Relaxed surfaces of Ba2Li2PAs (Pmmn)

Miller indices refer to the conventional cell with roughly a = 4.6 Å, b = 8.8 Å, c = 7.9 Å. A slab's termination, or an adsorbate's site, needn't be the most stable one. Unless it was free, the lattice is the bulk crystal's, which may come from another functional.

A (101) slab with CO added as an adsorbate (As6Ba12CLi12OP6), relaxed in r2SCAN with the first 20 atoms held:
38
Lattice="8.7889 0 0 0 9.1421 0 0 0 29.0402" pbc="T T F"
Li 2.197 4.652 6.848
Li 2.197 9.061 6.85
As 2.197 2.283 7.996
P 2.197 6.857 8.088
Ba 0.003 4.596 9.319
Ba 4.391 4.596 9.319
Ba 0.006 9.116 9.338
Ba 4.388 9.116 9.338
Li 2.197 2.25 10.624
As 6.592 2.28 10.64
Li 2.197 6.89 10.626
P 6.592 6.865 10.683
As 2.197 4.572 11.912
Li 6.592 4.607 11.946
P 2.197 9.14 11.908
Li 6.592 9.109 11.986
Ba 0.003 2.264 13.276
Ba 4.391 2.264 13.276
Ba 4.398 6.878 13.264
Ba 8.786 6.878 13.264
Li 2.197 9.091 14.512
P 6.592 0.013 14.628
Li 2.196 4.637 14.56
As 6.593 4.559 14.633
P 2.198 2.286 15.686
Li 6.592 2.248 15.942
As 2.197 6.872 15.893
Li 6.592 6.899 15.934
Ba 0.028 0.002 17.314
Ba 4.367 0.001 17.313
Ba 0.028 4.57 17.339
Ba 4.368 4.57 17.338
C 2.199 2.097 17.581
O 2.199 3.154 18.274
P 6.593 2.278 18.45
As 6.592 6.858 18.595
Li 6.592 0.106 19.746
Li 6.592 4.453 19.753

A (101) slab with CO added as an adsorbate (As6Ba12CLi12OP6), relaxed in r2SCAN with the first 20 atoms held:
38
Lattice="8.7889 0 0 0 9.1421 0 0 0 29.0402" pbc="T T F"
Li 2.197 4.652 6.848
Li 2.197 9.061 6.85
As 2.197 2.283 7.996
P 2.197 6.857 8.088
Ba 0.003 4.596 9.319
Ba 4.391 4.596 9.319
Ba 0.006 9.116 9.338
Ba 4.388 9.116 9.338
Li 2.197 2.25 10.624
As 6.592 2.28 10.64
Li 2.197 6.89 10.626
P 6.592 6.865 10.683
As 2.197 4.572 11.912
Li 6.592 4.607 11.946
P 2.197 9.14 11.908
Li 6.592 9.109 11.986
Ba 0.003 2.264 13.276
Ba 4.391 2.264 13.276
Ba 4.398 6.878 13.264
Ba 8.786 6.878 13.264
Li 2.196 0.043 14.548
P 6.595 0.001 14.634
Li 2.197 4.522 14.594
As 6.595 4.569 14.642
Li 6.642 2.24 15.826
P 2.189 2.275 15.855
As 2.219 6.86 15.894
Li 6.514 6.897 15.913
Ba 4.336 0.029 17.231
Ba 0.004 4.675 17.248
Ba 0.007 9.068 17.225
Ba 4.338 4.537 17.269
P 6.868 2.279 18.345
As 6.536 6.878 18.519
C 5.259 2.124 19.331
Li 6.253 0.18 19.702
O 4.702 3.21 19.693
Li 6.225 4.491 19.769

A (101) slab with CO added as an adsorbate (As6Ba12CLi12OP6), relaxed in r2SCAN with the first 20 atoms held:
38
Lattice="8.7889 0 0 0 9.1421 0 0 0 29.0402" pbc="T T F"
Li 2.197 4.652 6.848
Li 2.197 9.061 6.85
As 2.197 2.283 7.996
P 2.197 6.857 8.088
Ba 0.003 4.596 9.319
Ba 4.391 4.596 9.319
Ba 0.006 9.116 9.338
Ba 4.388 9.116 9.338
Li 2.197 2.25 10.624
As 6.592 2.28 10.64
Li 2.197 6.89 10.626
P 6.592 6.865 10.683
As 2.197 4.572 11.912
Li 6.592 4.607 11.946
P 2.197 9.14 11.908
Li 6.592 9.109 11.986
Ba 0.003 2.264 13.276
Ba 4.391 2.264 13.276
Ba 4.398 6.878 13.264
Ba 8.786 6.878 13.264
Li 2.197 0.031 14.555
P 6.591 0 14.63
Li 2.198 4.537 14.604
As 6.592 4.572 14.629
P 2.197 2.278 15.863
Li 6.592 2.251 15.905
As 2.197 6.862 15.906
Li 6.591 6.894 15.909
Ba 4.399 0.035 17.2
Ba 8.784 0.035 17.199
Ba 4.41 4.542 17.234
Ba 8.775 4.542 17.233
P 6.592 2.283 18.429
As 6.593 6.872 18.56
Li 6.592 0.121 19.699
Li 6.591 4.448 19.784
C 6.701 5.704 21.473
O 6.756 6.519 22.264
